Relaxed point defects in Cs2SiTe3 (C2/m)

Each is one defect in a periodic cell, named by the atoms that it adds and removes. Nearby atoms may have rearranged, and its site needn't be the most stable one. Unless it was free, the lattice is the bulk crystal's, which may come from another functional.

One Te vacancy (Cs16Si8Te23, charge +2), relaxed in r2SCAN:
47
Lattice="-6.2243 -7.9216 9.1533 6.2243 -7.9216 -9.1533 8.988 -7.9216 9.2379" pbc="T T T"
Te 8.354 -11.779 -3.629
Te 4.512 -11.84 -2.056
Si 6.938 -11.835 -1.61
Cs 3.954 -7.911 -1.367
Te 0.062 -13.899 -0.059
Te 7.567 -13.764 0.011
Te 0.096 -9.824 0.001
Te 0.105 -6.026 0.003
Te 7.537 -9.989 0.11
Si 1.14 -15.838 0.929
Cs 10.713 -15.854 1.684
Si 8.234 -11.907 1.704
Cs 3.61 -11.751 1.692
Si 0.631 -7.928 1.684
Cs 3.609 -4.097 1.691
Te 10.673 -11.915 2.099
Te 3.05 -15.845 2.285
Te 3.023 -7.92 2.276
Cs 6.742 -15.843 3.437
Cs -1.016 -11.714 3.364
Cs -1.013 -4.151 3.373
Cs 6.624 -7.923 3.451
Te -0.911 -7.92 3.612
Te 6.818 -11.915 3.716
Te 2.128 -11.991 5.521
Te 9.882 -15.853 5.587
Cs 9.988 -19.76 5.812
Cs 9.975 -11.942 5.841
Cs 2.259 -7.924 5.893
Cs 2.431 -15.845 6.135
Te -1.717 -11.912 7.095
Te 6.029 -15.843 7.154
Te 5.846 -7.899 7.236
Cs -1.891 -7.909 7.437
Cs 5.388 -19.734 7.501
Si 0.709 -11.922 7.538
Cs 5.384 -11.941 7.487
Si 8.251 -7.916 7.507
Si 8.453 -15.845 7.593
Te 1.35 -10.003 9.167
Te 8.966 -9.837 9.242
Te 1.309 -13.774 9.25
Cs 4.792 -15.856 10.815
Si 2.01 -11.865 10.854
Te 4.452 -11.865 11.234
Te 0.6 -11.849 12.872
Te 3.592 -15.877 14.803

One Cs vacancy (Cs15Si8Te24, charge -1), relaxed in r2SCAN:
47
Lattice="-6.2243 -7.9216 9.1533 6.2243 -7.9216 -9.1533 8.988 -7.9216 9.2379" pbc="T T T"
Te 5.331 -7.918 -5.656
Te 8.537 -11.886 -3.584
Te 4.661 -12.101 -2.118
Si 7.057 -11.97 -1.61
Te 0.093 -13.946 -0.117
Te 0.115 -1.897 -0.12
Te 7.751 -13.826 0.073
Te 7.535 -10.06 0.085
Cs 3.632 -11.746 1.53
Cs 3.629 -4.091 1.531
Si 0.632 -15.842 1.578
Cs 11.008 -15.845 1.709
Si 8.295 -11.902 1.723
Si 0.485 -7.923 1.682
Te 2.923 -7.918 1.985
Te 3.03 -15.829 2.149
Te 10.722 -11.848 2.185
Cs 6.558 -7.927 3.345
Cs -0.861 -3.939 3.346
Cs 6.59 -15.846 3.407
Cs -0.858 -11.906 3.351
Te 6.837 -11.915 3.717
Te -0.884 -7.922 3.734
Te 2.311 -11.886 5.576
Te 9.721 -15.838 5.689
Cs 2.323 -7.925 5.801
Cs 10.053 -19.697 5.93
Cs 2.077 -15.844 5.907
Cs 10.054 -11.983 5.931
Te -1.562 -11.664 7.033
Te 5.764 -15.857 7.082
Te 5.945 -7.934 7.133
Si 8.391 -7.924 7.493
Cs 5.543 -19.813 7.613
Si 8.186 -15.847 7.597
Cs 5.547 -11.886 7.611
Si 0.832 -11.794 7.551
Cs -2.285 -7.918 7.581
Te 1.31 -13.713 9.235
Te 1.52 -9.937 9.236
Te 8.728 -17.736 9.297
Te 8.715 -13.957 9.3
Cs 4.951 -15.845 10.829
Si 2.065 -11.869 10.877
Te 4.491 -11.911 11.343
Te 0.616 -11.856 12.877
Te 3.553 -15.842 14.616

One Si vacancy (Cs16Si7Te24, charge -4), loosely relaxed in r2SCAN:
47
Lattice="-6.2243 -7.9216 9.1533 6.2243 -7.9216 -9.1533 8.988 -7.9216 9.2379" pbc="T T T"
Te 4.655 -7.922 -4.748
Te 8.392 -11.946 -3.648
Te 4.579 -12.016 -1.92
Si 7.011 -11.939 -1.613
Cs 4.225 -7.915 -1.237
Te 7.73 -9.986 -0.058
Te 7.767 -13.772 0.036
Te -0.204 -9.822 0.308
Te -0.198 -6.013 0.301
Cs 11.833 -15.85 1.338
Si 8.372 -11.85 1.631
Cs 3.417 -12.203 1.787
Cs 3.409 -3.629 1.779
Si 0.429 -7.916 1.917
Te 10.807 -11.864 1.99
Te 3.632 -15.839 2.432
Te 2.876 -7.915 2.357
Cs 6.569 -7.92 3.159
Cs -0.917 -12.373 3.322
Cs -0.922 -3.47 3.329
Cs 7.083 -15.843 3.413
Te 6.919 -11.827 3.611
Te -1.03 -7.922 3.903
Te 2.17 -11.811 5.502
Cs 2.052 -15.842 5.61
Cs 10.127 -19.767 5.767
Cs 10.132 -11.916 5.771
Te 10.084 -15.839 6.013
Cs 2.127 -7.922 5.996
Te 5.755 -7.919 6.722
Te 5.942 -15.842 7.078
Te -1.643 -11.733 7.234
Si 8.229 -7.923 7.322
Cs 5.56 -19.845 7.395
Cs 5.56 -11.846 7.396
Si 0.788 -11.819 7.537
Si 8.335 -15.841 7.776
Cs -2.961 -7.918 7.968
Te 8.691 -21.669 8.655
Te 8.698 -10.016 8.659
Te 1.509 -13.774 9.088
Te 1.549 -9.991 9.19
Cs 5.053 -15.852 10.794
Si 2.149 -11.917 10.783
Te 4.584 -11.922 11.142
Te 0.69 -11.939 12.759
Te 3.475 -15.843 14.406

One interstitial Te atom (Cs16Si8Te25, charge -2), loosely relaxed in r2SCAN:
49
Lattice="-6.2243 -7.9216 9.1533 6.2243 -7.9216 -9.1533 8.988 -7.9216 9.2379" pbc="T T T"
Te 5.328 -7.981 -5.399
Te 8.483 -11.887 -3.892
Te 4.83 -11.906 -1.901
Si 7.366 -11.884 -1.678
Cs 4.418 -8.034 -1.485
Te 8.299 -13.846 -0.192
Te 8.274 -9.909 -0.195
Te 5.369 -11.907 1.147
Cs 11.29 -15.853 1.534
Si 8.692 -11.875 1.482
Si 0.406 -15.888 1.637
Si 0.412 -7.894 1.627
Cs 3.3 -3.947 1.711
Cs 2.018 -11.859 1.872
Te 2.853 -15.759 1.956
Te 2.86 -7.981 1.964
Te 11.038 -11.857 2.218
Cs 6.663 -15.684 3.127
Cs 6.674 -8.043 3.154
Te 7.153 -11.868 3.487
Cs -1.062 -3.994 3.465
Te -0.903 -7.941 3.736
Cs -1.132 -11.949 3.814
Te 2.175 -11.883 5.597
Cs 2.412 -15.846 5.664
Te 9.936 -15.809 5.705
Cs 2.393 -7.925 5.673
Cs 9.832 -19.789 6.046
Cs 10.04 -11.864 5.966
Te 5.918 -15.651 6.837
Te 5.897 -8.11 6.864
Te -1.631 -11.894 7.393
Cs 5.382 -19.805 7.505
Si 8.285 -15.729 7.542
Si 8.266 -8.018 7.563
Cs -1.834 -7.839 7.648
Si 0.843 -11.884 7.687
Cs 5.308 -11.881 7.795
Te 8.504 -17.68 9.241
Te 1.601 -13.847 9.215
Te 1.589 -9.918 9.219
Te 8.48 -21.926 9.287
Te 8.759 -13.834 9.287
Te 8.76 -9.933 9.278
Cs 5.076 -15.837 10.654
Si 2.043 -11.883 10.902
Te 4.442 -11.882 11.532
Te 0.469 -11.877 12.809
Te 3.681 -15.839 14.869

One interstitial Cs atom (Cs17Si8Te24, charge +1), relaxed in r2SCAN:
49
Lattice="-6.2243 -7.9216 9.1533 6.2243 -7.9216 -9.1533 8.988 -7.9216 9.2379" pbc="T T T"
Te 5.284 -7.897 -5.532
Te 8.263 -12.158 -3.614
Te 4.498 -11.891 -1.98
Si 6.915 -11.922 -1.574
Cs 4.115 -7.984 -1.55
Te 7.719 -9.992 -0.054
Te 0.039 -6.013 0.023
Te -0.002 -1.871 0.011
Te 7.648 -13.76 0.066
Cs 3.582 -4.208 1.365
Cs 11.147 -15.91 1.592
Si 0.523 -15.789 1.64
Cs 3.417 -11.81 1.679
Si 8.237 -11.836 1.707
Si 0.601 -7.929 1.681
Te 2.964 -15.66 2.062
Te 3.026 -7.959 2.15
Te 10.633 -11.927 2.257
Cs 7.07 -15.443 3.341
Cs -0.923 -11.841 3.26
Cs 6.672 -8.003 3.306
Cs -1.036 -3.972 3.352
Te -0.877 -7.923 3.644
Te 6.731 -11.764 3.658
Cs 4.488 -17.815 4.545
Te 9.941 -15.816 5.622
Te 2.267 -11.737 5.58
Cs 10.014 -19.821 5.868
Cs 1.98 -15.426 5.874
Cs 9.925 -11.84 5.95
Cs 2.3 -7.975 5.901
Te -1.651 -11.917 6.94
Te 5.931 -7.999 7.043
Te 6.003 -15.736 7.111
Cs 5.599 -11.858 7.531
Si 0.74 -11.824 7.513
Cs -2.133 -7.937 7.535
Si 8.35 -7.939 7.531
Si 8.441 -15.804 7.574
Cs 5.391 -20.055 7.808
Te 1.309 -13.762 9.144
Te 8.86 -21.859 9.195
Te 8.957 -17.716 9.218
Te 1.227 -9.997 9.3
Cs 4.9 -15.87 10.816
Si 2.053 -11.935 10.796
Te 4.473 -11.888 11.184
Te 0.727 -12.2 12.846
Te 3.623 -15.849 14.735

Si in place of one Te atom (Cs16Si9Te23, charge -2), relaxed in r2SCAN:
48
Lattice="-6.2243 -7.9216 9.1533 6.2243 -7.9216 -9.1533 8.988 -7.9216 9.2379" pbc="T T T"
Te 5.442 -7.915 -5.5
Te 8.481 -11.874 -3.59
Te 4.57 -11.877 -2.081
Cs 4.119 -7.927 -1.708
Si 7.001 -11.874 -1.61
Si 0.06 -13.967 -0.024
Te 7.59 -13.797 0.038
Te 7.617 -9.962 0.042
Si 0.553 -15.692 1.478
Cs 3.378 -12.031 1.596
Si 0.641 -7.912 1.644
Cs 3.429 -3.909 1.588
Cs 11.24 -15.844 1.675
Si 8.211 -11.885 1.69
Te 3.018 -15.917 2.133
Te 3.076 -7.926 2.063
Te 10.644 -11.912 2.155
Cs -0.883 -11.991 3.212
Cs -0.938 -3.858 3.338
Cs 6.568 -15.834 3.392
Cs 6.621 -7.914 3.439
Te 6.732 -11.868 3.672
Te -0.79 -7.902 3.651
Te 9.773 -15.848 5.587
Te 2.274 -11.87 5.568
Cs 2.349 -15.835 5.797
Cs 9.931 -11.794 5.889
Cs 2.418 -7.909 5.856
Cs 9.879 -19.923 6.021
Te -1.644 -11.874 7.022
Te 5.983 -7.976 7.128
Te 5.907 -15.853 7.181
Si 0.777 -11.876 7.535
Cs 5.608 -19.936 7.636
Si 8.343 -15.845 7.595
Cs 5.571 -11.817 7.644
Cs -2.295 -7.888 7.576
Si 8.462 -7.764 7.741
Te 8.98 -17.735 9.247
Te 8.991 -13.938 9.227
Te 1.366 -13.787 9.198
Te 1.384 -9.973 9.2
Te 8.991 -9.871 9.23
Cs 4.867 -15.869 10.947
Si 1.985 -11.882 10.859
Te 4.407 -11.896 11.364
Te 0.495 -11.868 12.829
Te 3.537 -15.862 14.704
